Relaxed structures from a DFT study of an O vacancy near the interface of amorphous HfO2 on amorphous InGaZnO4

They can include metastable forms and reference structures, such as a clean host or a free molecule. Learned potentials proposed many of the starting structures, and made any amorphous part.

A periodic cell (Ga20Hf40In20O159Zn20), relaxed in HSE06:
259
Lattice="11 0 0 0 11 0 0 0 26.3517" pbc="T T T"
O 6.082 8.489 0.155
In 1.649 9.412 0.293
O 5.16 0.134 0.449
O 4.263 5.841 0.428
Ga 0.804 4.336 0.716
O 3.393 8.426 0.714
O 10.373 5.628 0.851
Zn 5.202 2.103 1.004
In 9.641 2.062 0.989
O 0.168 8.019 1.129
O 7.719 9.898 1.448
O 7.178 5.455 1.608
Zn 6.951 7.5 1.644
O 0.681 2.823 1.944
In 4.83 9.659 1.883
O 0.704 10.355 1.883
O 1.818 5.378 1.953
In 9.688 9.549 1.965
Zn 7.282 0.664 2.085
In 1.858 1.07 2.073
O 3.624 2.164 2.211
Ga 8.979 5.536 2.217
O 6.626 2.456 2.309
O 8.764 7.495 2.307
In 3.616 6.618 2.368
Ga 0.637 6.778 2.452
O 9.226 3.692 2.628
O 9.26 0.859 2.712
O 5.338 7.812 2.794
Zn 2.975 3.809 2.912
O 3.178 10.471 2.885
Zn 6.255 4.234 2.955
O 1.958 7.848 3.102
O 4.526 4.913 3.411
O 5.867 10.89 3.391
O 10.438 5.96 3.609
Ga 1.589 9.618 3.641
Zn 4.247 0.972 3.759
In 0.086 3.881 3.817
Zn 8.207 2.485 3.92
O 10.358 9.285 3.97
O 1.199 0.618 4.147
O 7.649 6 4.493
O 1.986 4.047 4.558
In 9.123 7.594 4.56
In 10.183 0.369 4.684
In 5.789 7.231 4.787
O 3.66 6.808 4.917
O 7.306 8.681 4.948
Ga 6.835 10.408 4.866
O 6.764 3.311 4.996
O 10.174 2.654 5.201
O 8.163 0.694 5.261
O 3.715 1.733 5.425
O 2.059 9.417 5.46
In 3.669 4.785 5.574
Ga 7.264 4.838 5.884
In 2.023 0.623 6.146
Zn 5.41 2.211 6.097
Ga 2.996 7.988 6.13
O 5.953 0.091 6.336
O 5.647 5.645 6.309
O 9.915 7.509 6.497
O 10.969 10.736 6.548
O 4.759 8.453 6.695
Zn 0.392 8.787 6.82
Ga 10.619 3.053 6.964
Ga 7.726 0.978 7.12
O 0.068 4.766 7.435
O 8.323 4.897 7.397
O 1.834 7.423 7.415
Ga 4.873 10.123 7.474
O 0.983 1.926 7.634
O 3.296 4.5 7.605
Ga 9.755 6.087 7.607
O 6.46 2.248 7.718
O 3.138 10.688 7.73
O 9.185 2.169 7.793
Zn 5.547 6.959 7.757
Zn 1.744 5.594 8.09
O 8.451 10.595 8.098
In 10.383 0.395 8.483
O 7.188 7.274 8.72
In 7.782 3.473 8.929
O 0.591 9.528 8.88
O 5.738 10.376 9.054
Zn 2.026 2.257 9.187
Ga 4.196 4.519 9.287
O 4.506 6.435 9.293
In 7.563 9.184 9.284
Ga 2.376 9.979 9.279
Zn 5.495 1.361 9.444
O 10.245 6.649 9.358
O 3.932 2.657 9.581
O 6.083 4.475 10.049
Ga 10.897 8.302 10.086
O 3.626 8.888 10.054
O 2.413 5.368 10.153
O 2.168 0.45 10.311
O 7.157 1.962 10.284
O 10.06 0.916 10.457
O 8.997 3.948 10.62
In 6.326 6.584 10.561
Ga 3.154 7.117 10.565
O 9.278 9.001 10.634
Ga 9.622 5.666 10.799
O 1.337 2.716 10.987
O 1.386 7.862 11.098
O 6.494 8.753 11.129
Ga 4.919 9.814 11.125
O 5.078 0.635 11.334
In 8.246 0.615 11.345
Zn 0.641 0.604 11.555
In 3.41 1.802 11.575
Ga 1.709 4.372 11.646
O 8.169 6.398 11.647
Zn 6.75 3.328 11.699
O 10.995 5.177 11.925
O 4.55 6.721 11.915
O 3.496 3.869 12.179
In 9.836 3.181 12.433
In 8.556 8.413 12.542
O 0.362 9.96 12.61
O 4.245 9.389 12.816
O 7.908 2.127 12.899
Ga 4.46 5.191 12.887
Ga 1.051 8.305 12.962
O 8.143 10.488 13.053
O 10.777 1.56 13.247
O 6.184 4.495 13.187
O 2.687 1.013 13.352
O 10.388 7.47 13.362
O 2.004 6.69 13.482
Zn 5.515 8.196 13.486
O 1.202 3.916 13.607
Zn 7.767 5.775 13.69
O 7.228 7.608 13.867
Zn 10.222 10.701 13.901
O 9.387 4.565 13.989
Hf 0.223 5.699 14.098
Zn 3.261 10.302 14.145
Hf 1.444 2.112 14.439
Hf 7.449 0.949 14.626
O 4.255 5.486 14.724
O 1.862 8.83 14.785
O 5.682 2.231 15.085
Hf 2.987 7.1 15.282
Hf 5.684 4.216 15.364
O 4.723 8.155 15.362
O 8.989 10.863 15.412
O 0.717 0.31 15.544
O 8.478 2.341 15.696
O 7.342 5.199 15.693
O 6.113 10.809 15.747
O 2.903 2.596 15.843
O 1.662 5.611 15.845
O 0.143 2.795 15.945
O 10.208 5.992 15.896
O 3.399 10.699 16.072
Hf 9.188 4.253 16.165
Hf 10.049 1.138 16.547
Hf 4.529 1.251 16.51
Hf 1.335 9.713 16.7
Hf 5.817 9.038 16.773
O 7.47 7.993 16.928
O 10.808 8.248 17.102
O 2.408 7.82 17.172
O 5.404 4.279 17.32
Hf 1.765 3.354 17.436
Hf 0.589 6.394 17.406
O 10.867 4.323 17.67
O 10.487 10.576 17.811
O 8.294 4.585 17.945
O 5.884 1.464 18.042
O 5.07 7.408 17.993
Hf 6.744 6.086 18.084
Hf 9.032 8.731 18.083
O 3.489 2.261 18.239
O 9.314 1.931 18.263
O 2.295 10.218 18.357
O 7.942 10.357 18.527
O 1.046 1.963 18.615
O 2.095 5.136 18.556
O 5.102 9.911 18.554
Hf 3.551 8.484 19.043
Hf 5.259 3.19 19.11
O 8.102 7.169 19.167
Hf 9.78 3.707 19.266
O 10.599 6.201 19.278
Hf 9.666 0.377 19.602
Hf 2.547 0.871 19.63
Hf 6.307 0.232 19.713
O 5.806 5.267 19.668
O 1.735 7.771 19.758
O 9.955 8.923 19.936
O 6.865 2.605 20.209
Hf 1.327 5.741 20.341
O 4.583 1.275 20.366
O 8.627 4.788 20.479
O 0.518 0.146 20.57
O 2.992 9.982 20.604
O 9.74 2.135 20.683
O 4.097 3.784 20.698
O 0.362 4.028 20.71
Hf 9.25 6.69 20.832
O 8.089 0.138 20.88
O 4.35 7.638 20.902
Hf 0.742 9.127 21.018
O 2.261 1.988 21.364
Hf 4.607 5.576 21.436
O 5.972 9.936 21.459
O 0.133 7.021 21.729
Hf 7.52 3.686 21.776
Hf 0.362 2.223 21.858
O 2.532 5.93 21.921
O 7.961 7.81 21.888
Hf 4.098 9.415 22.177
Hf 4.117 2.345 22.307
O 6.421 5.384 22.281
Hf 7.888 9.768 22.358
O 10.086 9.548 22.525
O 2.041 8.742 22.584
O 4.003 0.306 22.835
O 8.914 5.528 22.799
O 6.176 2.515 22.883
O 8.83 2.826 23.102
O 4.125 4.295 23.14
O 0.61 0.814 23.429
Hf 1.53 6.992 23.389
O 0.45 3.382 23.511
Hf 7.389 6.73 23.614
O 8.511 0.081 23.95
O 7.105 8.754 24.041
O 3.286 2.134 24.317
Hf 9.737 4.389 24.287
O 4.133 9.205 24.339
Hf 10.422 10.381 24.341
Hf 7.446 1.951 24.449
O 0.115 6.033 24.545
O 3.058 6.466 24.538
O 6.123 0.38 24.562
O 5.806 6.131 24.759
Hf 4.133 0.236 24.885
O 0.645 8.643 24.889
Hf 1.201 2.033 24.998
Hf 3.885 4.45 25.126
O 8.549 6.39 25.218
O 8.054 3.75 25.263
Hf 4.519 7.518 25.581
O 9.262 9.201 25.743
O 5.395 3.319 25.846
Hf 10.2 7.299 25.846
Hf 7.298 10.063 25.764
O 10.817 0.738 25.884
O 10.639 3.293 25.909
O 2.154 3.772 25.917
O 2.386 0.359 26.042
Zn 6.723 4.814 26.201
O 7.956 1.146 26.32

A periodic cell (Ga40Hf80In40O319Zn40, charge +2), relaxed in HSE06:
519
Lattice="11 11 0 -11 11 0 0 0 26.3517" pbc="T T T"
O -3.039 12.139 0.01
O 7.866 12.091 0.04
O -4.936 8.444 0.102
O 6.06 8.489 0.19
In -9.267 9.344 0.245
In 1.628 9.398 0.291
O 4.355 16.736 0.429
O 4.281 5.862 0.467
O -5.812 11.149 0.474
O 5.16 11.115 0.478
Ga 0.863 4.368 0.72
O -7.557 8.302 0.657
O 3.375 8.419 0.74
Ga 0.822 15.326 0.717
In -1.476 2.18 0.885
O -0.605 5.659 0.895
O -0.618 16.601 0.861
In -1.341 13.04 0.974
Zn -5.812 13.106 1
Zn 5.239 13.054 1.012
O 0.141 8.038 1.136
O 0.206 18.974 1.133
O -3.328 9.845 1.476
O 7.713 9.845 1.508
Zn -4.044 7.502 1.597
Zn 6.97 7.507 1.636
O -3.824 16.439 1.614
O -3.817 5.45 1.698
In -6.155 9.599 1.803
O -10.26 10.304 1.846
In -1.329 9.548 1.929
In 4.838 9.64 1.885
O 0.71 10.36 1.91
In -9.133 12.05 1.932
In -1.279 20.538 1.878
O 0.808 2.891 1.998
O 1.832 5.418 1.979
Zn -3.761 11.644 2.022
In 1.902 12.065 1.986
O 0.695 13.812 1.969
O 1.833 16.357 1.971
Zn 7.301 11.637 2.083
Ga -2.007 5.547 2.24
O -7.373 13.152 2.216
O 3.649 13.187 2.213
Ga -2.01 16.513 2.198
In 3.638 17.625 2.196
O -2.247 7.49 2.343
O -2.221 18.451 2.311
In 3.599 6.636 2.361
Ga 0.612 6.795 2.448
O -4.403 13.446 2.365
O 6.622 13.451 2.357
Ga 0.662 17.766 2.475
O -1.751 3.704 2.621
O -1.778 14.684 2.649
O -1.768 11.864 2.704
O 9.264 11.942 2.676
O -5.657 7.779 2.778
O 5.343 7.793 2.806
O -7.799 10.448 2.81
Zn 2.922 3.776 2.903
O 3.194 10.488 2.888
Zn 2.969 14.831 2.896
Zn -4.807 15.251 2.878
Zn 6.213 15.232 2.951
O 1.93 7.865 3.124
O 1.996 18.831 3.104
O -5.142 10.861 3.383
O 5.868 10.89 3.401
O 4.491 4.887 3.45
O 4.513 15.927 3.47
O -0.556 5.958 3.637
Ga -9.357 9.62 3.576
Ga 1.594 9.649 3.613
O -0.539 16.938 3.624
Zn -6.766 11.937 3.709
Zn 4.252 11.984 3.746
In 0.1 3.882 3.796
Zn -2.877 13.468 3.849
In 0.088 14.861 3.804
Zn 8.197 13.482 3.86
O -0.695 20.299 3.925
O -0.701 9.311 3.966
O -9.778 11.607 4.096
O 1.207 11.641 4.14
O -3.352 6.002 4.546
O -3.359 17.004 4.521
In -1.881 18.597 4.518
O 1.985 4.056 4.588
In -1.903 7.613 4.555
In -0.82 11.392 4.646
In 10.199 11.377 4.603
O 1.986 15.027 4.565
In -5.228 7.193 4.748
In 5.8 7.232 4.78
Ga -4.173 10.392 4.846
O 3.671 6.852 4.892
Ga 6.857 10.403 4.85
O -3.736 8.659 4.979
O 7.303 8.674 4.963
O -4.243 14.288 5.039
O 6.79 14.29 5.025
O 3.667 17.845 4.957
O -0.795 2.659 5.187
O 8.189 11.677 5.249
O -0.801 13.652 5.205
O -2.841 11.679 5.253
O -8.935 9.436 5.425
O 2.054 9.447 5.445
O -7.267 12.703 5.397
O 3.744 12.744 5.426
In 3.64 4.85 5.543
In 3.615 15.849 5.559
Ga -3.748 4.827 5.908
Ga -3.755 15.829 5.886
Ga -8.004 8.028 6.143
Ga 2.993 8.021 6.104
In -8.979 11.612 6.095
In 2.023 11.634 6.116
Zn -5.577 13.156 6.073
Zn 5.448 13.174 6.082
O -5.376 5.616 6.31
O 5.625 5.646 6.294
O -5.039 11.085 6.331
O 5.971 11.094 6.317
O -1.093 7.504 6.487
O -0.041 10.743 6.522
O -1.093 18.498 6.461
O -0.036 21.742 6.498
O -6.254 8.471 6.728
O 4.754 8.469 6.681
Zn 0.382 8.79 6.787
Zn 0.373 19.791 6.774
Ga -0.365 3.048 6.943
Ga -0.375 14.051 6.957
Ga -3.274 11.971 7.104
Ga 7.748 11.972 7.1
O 0.064 4.76 7.43
O -2.678 4.89 7.409
O 1.826 7.413 7.359
O 0.059 15.764 7.434
O -2.686 15.897 7.39
O 1.807 18.431 7.387
Ga -6.131 10.141 7.479
Ga 4.877 10.139 7.454
O 0.999 1.918 7.598
O 3.302 4.511 7.554
Ga -1.246 6.085 7.599
O 0.996 12.926 7.605
O 3.279 15.512 7.572
Ga -1.251 17.09 7.587
Zn -5.461 6.962 7.736
Zn 5.534 6.971 7.741
O -7.874 10.701 7.705
O 3.138 10.697 7.701
O -4.537 13.243 7.709
O 6.486 13.241 7.71
O -1.8 2.165 7.773
O -1.813 13.164 7.776
Zn 1.743 5.598 8.079
O -2.556 10.592 8.088
O 8.457 10.585 8.076
Zn 1.731 16.613 8.102
In -0.617 11.379 8.45
In 10.392 11.379 8.44
O -3.826 7.282 8.697
O 7.168 7.288 8.698
O 0.594 9.519 8.843
O 0.582 20.528 8.838
In -3.2 3.452 8.938
In -3.214 14.462 8.922
O -5.26 10.406 9.046
O 5.749 10.396 9.017
Zn 2.021 2.249 9.166
Zn 2.031 13.264 9.161
Ga 4.193 4.531 9.254
O 4.489 6.436 9.257
O -0.765 6.655 9.341
In -3.452 9.188 9.272
In 7.547 9.195 9.271
Ga -8.638 9.987 9.258
Ga 2.374 9.991 9.259
Ga 4.197 15.527 9.262
O 4.503 17.426 9.27
O -0.77 17.664 9.331
Zn -5.509 12.389 9.451
Zn 5.504 12.366 9.451
O -7.077 13.683 9.55
O 3.94 13.675 9.541
O -7.376 8.895 10.005
O 3.621 8.9 10.032
O -4.909 15.484 9.995
O 6.105 15.476 10.008
O 2.387 5.38 10.099
Ga -0.112 8.315 10.07
O 2.39 16.393 10.113
Ga -0.114 19.32 10.066
O -8.854 11.46 10.28
O 2.148 11.467 10.27
O -3.834 12.961 10.282
O 7.17 12.951 10.294
O -0.918 11.905 10.406
O 10.085 11.9 10.402
In -4.679 6.592 10.549
Ga 3.14 7.123 10.542
Ga 3.149 18.131 10.548
O -2.006 3.955 10.627
In 6.308 6.599 10.552
O -1.733 9.012 10.602
O -2.008 14.96 10.599
O -1.737 20.012 10.6
Ga -1.389 5.68 10.795
Ga -1.393 16.683 10.782
O 1.356 13.744 10.945
O 1.342 2.739 10.951
O 1.378 7.876 11.071
O -4.527 8.77 11.089
O 6.476 8.771 11.091
Ga -6.096 9.838 11.097
Ga 4.901 9.813 11.138
O 1.38 18.892 11.066
O 5.026 11.639 11.293
O -5.972 11.665 11.3
In -2.691 11.673 11.363
In 8.324 11.674 11.38
Zn 0.646 11.615 11.548
Ga 1.691 4.396 11.622
O -2.838 6.429 11.62
Zn -10.359 11.61 11.559
In -7.625 12.838 11.571
In 3.387 12.835 11.558
Ga 1.699 15.398 11.629
O -2.844 17.424 11.614
Zn -4.239 14.356 11.69
Zn 6.784 14.362 11.701
O -0.009 5.203 11.91
O -6.458 6.729 11.879
O 4.526 6.724 11.86
O -0.017 16.193 11.896
O 3.495 14.907 12.132
O 3.466 3.91 12.159
In -1.141 3.238 12.485
In -2.432 8.444 12.538
In -1.151 14.233 12.454
In -2.425 19.443 12.532
O 0.32 9.954 12.569
O 0.292 20.951 12.57
O -6.777 9.41 12.776
O 4.252 9.402 12.832
Ga 4.441 5.225 12.882
O -3.072 13.17 12.885
O 7.932 13.169 12.904
Ga 4.459 16.211 12.883
Ga 1.043 19.321 12.95
Ga 1.046 8.317 12.954
O -2.911 10.508 13.008
O 8.091 10.506 13.023
O -4.837 15.523 13.145
O -0.228 1.562 13.206
O -0.219 12.572 13.189
O 6.184 15.527 13.162
O -8.361 12.02 13.324
O 2.657 12.022 13.318
O -0.619 18.476 13.334
O -0.62 7.486 13.351
O 2 17.698 13.445
O 2.002 6.707 13.458
Zn -5.491 8.242 13.467
O 1.151 3.913 13.601
Zn 5.551 8.287 13.564
O 1.182 14.925 13.574
Zn -3.248 5.806 13.72
Zn -3.254 16.792 13.692
O -3.781 7.64 13.837
O 7.245 7.634 13.845
Zn -0.709 10.721 13.94
O -1.619 4.611 13.996
Zn 10.271 10.717 13.95
O -1.616 15.602 13.976
Hf 0.225 5.728 14.12
Zn -7.738 10.318 14.135
Hf 0.218 16.722 14.105
Zn 3.254 10.332 14.155
Hf 1.438 13.13 14.44
Hf 1.431 2.12 14.465
Hf -3.565 11.966 14.616
Hf 7.434 11.968 14.634
O 4.254 5.526 14.711
O 4.249 16.505 14.71
O 1.842 19.849 14.743
O 1.853 8.857 14.761
O -5.337 13.251 15.078
O 5.672 13.259 15.079
Hf 2.986 7.145 15.277
O -6.292 8.193 15.312
Hf 2.979 18.126 15.257
O 4.727 8.197 15.39
O -2.014 10.893 15.373
O 8.971 10.88 15.399
Hf -5.339 15.233 15.378
Hf 5.672 15.24 15.39
O -10.33 11.308 15.524
O 0.695 11.322 15.511
O -3.657 5.202 15.69
O -4.896 10.825 15.723
O 6.101 10.833 15.747
O -2.545 13.362 15.687
O 8.456 13.353 15.723
O -3.666 16.196 15.652
O 1.652 5.668 15.823
O -8.114 13.609 15.847
O 2.887 13.624 15.829
O 1.643 16.646 15.82
O -0.794 6.007 15.913
O 0.117 13.809 15.912
O -0.804 17.014 15.89
O 0.119 2.779 15.958
O -7.638 10.726 16.048
O 3.371 10.74 16.071
Hf -1.813 4.269 16.194
Hf -1.827 15.276 16.169
Hf -6.464 12.244 16.518
Hf -0.973 12.167 16.545
Hf 4.518 12.285 16.518
Hf -0.988 1.146 16.578
Hf -5.16 9.022 16.748
Hf -9.683 9.723 16.701
Hf 1.324 9.735 16.718
Hf 5.82 9.074 16.822
O -3.488 8.026 16.917
O 7.472 8.031 16.954
O -0.181 8.255 17.132
O 2.393 18.844 17.131
O -0.205 19.264 17.113
O 2.412 7.852 17.162
O -5.601 15.29 17.323
O 5.387 15.284 17.331
Hf 0.6 6.4 17.426
Hf 1.75 14.37 17.437
Hf 0.584 17.411 17.416
Hf 1.77 3.335 17.481
O -0.14 15.34 17.643
O -0.115 4.328 17.665
O -0.513 10.604 17.797
O 10.468 10.591 17.832
O -5.908 7.407 17.907
O -2.713 15.638 17.941
O -2.689 4.599 17.964
O 5.07 7.431 18.008
O -5.104 12.466 18.043
O 5.831 12.478 18.049
Hf -4.259 6.094 18.13
Hf -1.96 8.734 18.112
Hf -4.26 17.12 18.134
Hf -1.967 19.764 18.118
O -7.503 13.239 18.243
O -1.664 1.955 18.312
O -8.736 10.248 18.346
O -1.688 12.983 18.25
O 3.457 13.313 18.251
O 2.28 10.24 18.365
O -5.893 9.917 18.501
O -3.041 10.378 18.534
O 2.085 16.147 18.539
O 2.102 5.144 18.557
O 5.087 9.93 18.582
O 7.939 10.395 18.561
O 1.022 12.972 18.598
O 1.055 1.972 18.673
Hf -7.458 8.496 19
Hf 3.55 8.496 19.064
Hf -5.735 14.183 19.113
O -2.882 7.17 19.184
Hf 5.201 14.231 19.151
O -2.901 18.204 19.199
Hf -1.185 3.742 19.297
O -0.414 6.152 19.309
Hf -1.21 14.777 19.277
O -0.408 17.162 19.293
Hf -1.341 11.424 19.592
Hf 2.522 11.893 19.644
O -5.159 5.286 19.694
O 1.719 7.771 19.745
Hf -4.689 11.198 19.716
Hf 9.663 11.396 19.651
Hf -8.422 11.83 19.665
O -5.204 16.279 19.682
O 1.679 18.775 19.697
Hf 6.295 11.288 19.75
O -1.034 8.938 19.953
O -1.031 19.921 19.967
O 6.821 13.504 20.176
O -4.132 13.628 20.216
Hf 1.338 5.752 20.358
O -6.398 12.255 20.368
O 4.526 12.303 20.373
Hf 1.366 16.761 20.352
O -2.361 4.752 20.542
O -2.379 15.833 20.499
O -7.992 9.926 20.612
O 2.958 9.988 20.614
O -10.482 11.156 20.606
O 0.495 11.174 20.586
O 0.416 4.008 20.711
O -6.729 7.606 20.655
O -1.276 13.188 20.669
O -6.886 14.763 20.711
O 0.373 15.056 20.727
O -1.297 2.169 20.769
O 4.143 14.862 20.786
Hf -1.759 6.667 20.89
O 4.334 7.644 20.906
O -2.898 11.161 20.887
O 8.089 11.152 20.921
Hf -1.733 17.736 20.855
Hf 0.737 9.141 21.024
Hf 0.806 20.118 21.028
O -5.002 9.896 21.421
O -8.703 12.959 21.39
O 2.227 13.026 21.363
Hf 4.604 5.558 21.453
O 5.954 9.973 21.491
Hf 4.664 16.746 21.579
Hf -3.502 3.56 21.745
O 0.144 7.016 21.738
O 0.156 18.036 21.74
O -3.092 7.813 21.848
Hf -3.467 14.689 21.775
Hf 0.399 2.212 21.855
O 2.536 5.926 21.946
Hf 0.334 13.247 21.867
O -3.043 18.831 21.922
O 2.54 16.94 21.962
Hf -6.808 9.223 22.247
Hf 4.08 9.433 22.184
O -4.506 5.228 22.287
Hf -3.095 9.757 22.344
Hf -6.851 13.282 22.311
Hf 4.08 13.398 22.317
O -4.576 16.383 22.296
Hf 7.878 9.799 22.411
O -0.908 9.532 22.545
O 2.032 8.739 22.597
O 2.084 19.694 22.598
O -0.939 20.57 22.569
O -6.907 11.232 22.844
O -2.078 16.552 22.831
O -2.062 5.633 22.86
O 3.942 11.315 22.852
O -4.79 13.506 22.905
O 6.109 13.454 22.878
O 4.143 4.27 23.145
O -5.924 7.398 23.087
O -2.136 13.836 23.099
O 4.117 15.314 23.219
O -2.352 2.908 23.275
Hf 1.519 6.995 23.404
O 0.604 11.823 23.444
Hf 1.543 17.962 23.424
O 0.608 0.816 23.454
O 0.363 3.373 23.511
O 0.469 14.396 23.534
Hf -3.757 6.735 23.558
Hf -3.614 17.732 23.622
O -2.458 11.115 23.955
O 8.477 11.057 24.035
O 7.092 8.742 24.087
O -3.76 8.792 24.081
Hf -1.316 4.424 24.335
Hf -0.576 10.393 24.346
O -7.745 13.11 24.282
Hf -1.256 15.386 24.29
O 4.111 9.206 24.358
Hf 10.397 10.413 24.367
Hf -3.525 12.931 24.445
O 3.279 13.136 24.354
O -7.021 9.291 24.502
O 0.117 6.036 24.586
O 3.054 6.465 24.562
O -4.856 11.373 24.588
O 6.093 11.35 24.581
Hf 7.241 13.065 24.604
O 0.087 17.03 24.556
O 2.953 17.355 24.695
O 5.788 6.117 24.775
O -5.106 5.876 24.896
O 0.636 8.643 24.898
Hf 4.119 11.232 24.885
Hf -6.864 11.259 24.884
O 0.63 19.648 24.901
Hf 1.187 2.068 24.996
Hf 1.209 13.051 25
Hf 3.918 4.471 25.115
O -2.499 6.38 25.243
Hf 3.958 15.376 25.183
Hf -6.422 7.444 25.315
O -2.92 14.727 25.284
O -2.482 17.405 25.267
O -2.771 3.644 25.615
Hf 4.513 7.523 25.588
O 5.559 14.113 25.739
Hf -0.843 7.292 25.844
O -1.704 9.251 25.83
Hf -3.705 10.04 25.761
Hf 7.291 10.062 25.781
O -1.717 20.218 25.843
O -0.226 0.82 25.909
O -0.27 3.357 25.943
O 2.212 3.782 25.927
O -0.155 11.744 25.915
O -5.598 14.329 25.873
O -0.345 14.293 25.925
Hf -0.801 18.289 25.86
O 2.199 14.711 25.996
O -8.626 11.399 26.114
O 2.399 11.364 26.119
Zn -4.247 15.829 26.174
Zn -4.166 4.851 26.257
